Relaxed structures: P63/mmc PtSn(10-11) on R-3m TlErS2(0001)

2 cells of PtSn(10-11) on 4 of TlErS2(0001), with [1-210] along [11-20]; the film is strained by +4.6% and −4.4% in the plane and +0.5% along its normal. The learned potential PET-MAD placed the film on the substrate, for up to three pairs of terminations. DFT then relaxed up to 6 Å on each side of the interface, with the rest of the substrate held and the rest of the film rigid, and the same atoms of each slab alone.

The interface (12 Er, 16 Pt, 24 S, 16 Sn and 12 Tl atoms), relaxed in r2SCAN+rVV10:
80
Lattice="-1.9727 3.4168 0 -11.8361 -6.8336 0 0 0 48" pbc="T T F"
Tl -9.956 -3.468 6.867
Tl -4.038 -0.051 6.867
S -7.927 -4.573 8.729
S -2.01 -1.156 8.729
S -11.812 -4.535 8.795
S -5.894 -1.118 8.795
Er -7.878 -2.268 10.235
Er -1.96 1.149 10.235
Er -9.88 -5.7 10.312
Er -3.962 -2.283 10.312
S -9.833 -3.393 11.802
S -5.951 -3.43 11.781
S -3.915 0.024 11.802
S -0.033 -0.014 11.781
Tl -11.836 -4.556 14.033
Tl -7.891 -4.556 14.033
Tl -5.918 -1.139 14.033
Tl -1.973 -1.139 14.033
S -9.863 -5.695 16.289
S -7.891 -2.278 16.289
S -3.945 -2.278 16.289
S -1.973 1.139 16.289
Er -9.863 -3.417 17.768
Er -5.918 -3.417 17.768
Er -3.945 0 17.768
Er 0 0 17.768
S -11.836 -4.556 19.246
S -7.891 -4.556 19.246
S -5.918 -1.139 19.246
S -1.973 -1.139 19.246
Tl -9.863 -5.695 21.503
Tl -7.891 -2.278 21.503
Tl -3.945 -2.278 21.503
Tl -1.973 1.139 21.503
S -9.905 -3.431 23.728
S -3.979 -0.022 23.725
S -11.827 -6.787 23.79
S -7.85 -0.01 23.786
Er -7.898 -4.559 25.174
Er -1.982 -1.138 25.172
Er -11.858 -4.532 25.303
Er -5.911 -1.164 25.297
S -9.855 -5.645 26.733
S -7.934 -2.304 26.673
S -5.877 1.127 26.726
S -2.024 1.119 26.677
Tl -8.946 -3.942 28.688
Tl -3.965 1.125 28.688
Pt -9.592 -2.072 30.586
Pt -2.678 -0.376 30.585
Sn -11.763 -3.334 31.373
Sn -4.859 -1.623 31.37
Pt -7.398 -0.809 31.849
Pt -12.326 -5.941 31.851
Sn -8.02 -3.449 32.185
Sn -3.088 1.673 32.186
Pt -10.263 -4.743 33.27
Pt -5.331 0.381 33.269
Sn -7.527 -0.886 34.503
Sn -0.622 0.822 34.504
Pt -8.23 -3.572 34.846
Pt -3.3 1.556 34.847
Sn -10.895 -2.831 35.083
Sn -3.991 -1.123 35.083
Pt -13.096 -4.1 36.324
Pt -6.191 -2.392 36.324
Sn -8.398 -3.669 37.544
Sn -3.467 1.456 37.544
Pt -11.061 -2.926 37.806
Pt -4.156 -1.218 37.806
Sn -11.764 -5.611 38.118
Sn -6.832 -0.485 38.118
Pt -9.088 -1.79 39.411
Pt -2.184 -0.082 39.411
Sn -11.23 -3.028 40.57
Sn -4.326 -1.32 40.57
Pt -11.782 -5.625 40.711
Pt -6.85 -0.5 40.711
Sn -7.448 -3.121 41.13
Sn -2.517 2.004 41.13

The strained slab of P63/mmc PtSn(10-11) alone (16 Pt and 16 Sn atoms), relaxed in r2SCAN+rVV10:
32
Lattice="-1.9727 3.4168 0 -11.8361 -6.8336 0 0 0 24" pbc="T T F"
Pt -9.627 -2.096 6.816
Pt -2.723 -0.387 6.815
Sn -11.77 -3.332 7.506
Sn -4.866 -1.624 7.506
Pt -12.335 -5.937 7.948
Pt -7.403 -0.811 7.948
Sn -8.031 -3.452 8.283
Sn -3.099 1.673 8.282
Pt -10.299 -4.761 9.442
Pt -5.368 0.365 9.442
Sn -7.546 -0.893 10.618
Sn -0.642 0.816 10.618
Pt -8.228 -3.564 10.939
Pt -3.296 1.561 10.939
Sn -10.875 -2.815 11.224
Sn -3.971 -1.106 11.224
Pt -13.097 -4.097 12.435
Pt -6.192 -2.388 12.435
Sn -8.4 -3.665 13.655
Sn -3.468 1.46 13.655
Pt -11.062 -2.922 13.917
Pt -4.157 -1.214 13.917
Sn -11.765 -5.607 14.229
Sn -6.833 -0.482 14.229
Pt -9.089 -1.787 15.522
Pt -2.185 -0.078 15.522
Sn -11.231 -3.024 16.681
Sn -4.327 -1.316 16.681
Pt -11.783 -5.622 16.822
Pt -6.852 -0.496 16.822
Sn -7.449 -3.117 17.241
Sn -2.518 2.008 17.241

The interface (12 Er, 16 Pt, 24 S, 16 Sn and 12 Tl atoms), relaxed in r2SCAN+rVV10:
80
Lattice="-1.9727 3.4168 0 -11.8361 -6.8336 0 0 0 48" pbc="T T F"
Tl -9.956 -3.468 6.774
Tl -4.038 -0.051 6.774
S -7.927 -4.573 8.636
S -2.01 -1.156 8.636
S -11.812 -4.535 8.701
S -5.894 -1.118 8.701
Er -7.878 -2.268 10.142
Er -1.96 1.149 10.142
Er -9.88 -5.7 10.218
Er -3.962 -2.283 10.218
S -9.833 -3.393 11.709
S -5.951 -3.43 11.688
S -3.915 0.024 11.709
S -0.033 -0.014 11.688
Tl -11.836 -4.556 13.94
Tl -7.891 -4.556 13.94
Tl -5.918 -1.139 13.94
Tl -1.973 -1.139 13.94
S -9.863 -5.695 16.196
S -7.891 -2.278 16.196
S -3.945 -2.278 16.196
S -1.973 1.139 16.196
Er -9.863 -3.417 17.674
Er -5.918 -3.417 17.674
Er -3.945 0 17.674
Er 0 0 17.674
S -11.836 -4.556 19.153
S -7.891 -4.556 19.153
S -5.918 -1.139 19.153
S -1.973 -1.139 19.153
Tl -9.863 -5.695 21.409
Tl -7.891 -2.278 21.409
Tl -3.945 -2.278 21.409
Tl -1.973 1.139 21.409
S -11.822 -6.823 23.648
S -3.982 -0.015 23.632
S -9.891 -3.43 23.65
S -5.903 -3.402 23.663
Er -11.857 -4.565 25.134
Er -7.873 -4.543 25.132
Er -1.98 -1.137 25.091
Er -5.951 -1.153 25.171
S -9.864 -5.693 26.62
S -7.917 -2.291 26.59
S -3.924 -2.258 26.62
S -1.998 1.132 26.559
Tl -3.796 0.055 28.442
Tl -9.925 -3.43 28.494
Sn -1.223 -0.433 30.689
Sn -8.076 -2.062 30.764
Pt -12.456 -4.641 31.161
Pt -5.524 -2.859 31.172
Sn -9.94 -5.469 31.36
Sn -4.976 -0.258 31.358
Pt -7.779 -4.183 32.454
Pt -2.799 0.947 32.509
Sn -12.415 -4.593 33.77
Sn -5.526 -2.891 33.775
Pt -9.753 -5.331 34.095
Pt -4.82 -0.207 34.092
Sn -9.072 -2.656 34.35
Sn -2.155 -0.953 34.361
Pt -11.781 -6.504 35.589
Pt -6.856 -1.383 35.582
Sn -9.567 -5.226 36.785
Sn -4.635 -0.101 36.785
Pt -8.889 -2.556 37.073
Pt -1.985 -0.847 37.073
Sn -6.225 -3.297 37.396
Sn -1.293 1.829 37.396
Pt -10.935 -3.738 38.582
Pt -4.031 -2.03 38.582
Sn -8.698 -2.447 39.752
Sn -1.794 -0.739 39.752
Pt -6.072 -3.209 40.059
Pt -1.141 1.916 40.059
Sn -10.425 -5.722 40.522
Sn -5.493 -0.597 40.522
Pt -8.286 -4.487 41.267
Pt -3.354 0.638 41.267

The strained slab of P63/mmc PtSn(10-11) alone (16 Pt and 16 Sn atoms), relaxed in r2SCAN+rVV10:
32
Lattice="-1.9727 3.4168 0 -11.8361 -6.8336 0 0 0 24" pbc="T T F"
Sn -8.161 -2.133 6.729
Sn -1.257 -0.425 6.729
Pt -12.465 -4.619 7.167
Pt -5.56 -2.91 7.167
Sn -9.932 -5.435 7.308
Sn -5 -0.309 7.308
Pt -7.762 -4.181 8.479
Pt -2.831 0.944 8.479
Sn -12.432 -4.597 9.761
Sn -5.527 -2.889 9.761
Pt -9.768 -5.338 10.054
Pt -4.836 -0.213 10.054
Sn -9.094 -2.671 10.352
Sn -2.19 -0.963 10.352
Pt -11.797 -6.508 11.568
Pt -6.865 -1.383 11.568
Sn -9.587 -5.232 12.763
Sn -4.655 -0.107 12.763
Pt -8.909 -2.562 13.051
Pt -2.005 -0.853 13.051
Sn -6.245 -3.303 13.374
Sn -1.313 1.823 13.374
Pt -10.955 -3.744 14.56
Pt -4.05 -2.036 14.56
Sn -8.718 -2.453 15.73
Sn -1.814 -0.745 15.73
Pt -6.092 -3.215 16.037
Pt -1.16 1.91 16.037
Sn -10.445 -5.728 16.5
Sn -5.513 -0.603 16.5
Pt -8.306 -4.493 17.245
Pt -3.374 0.632 17.245
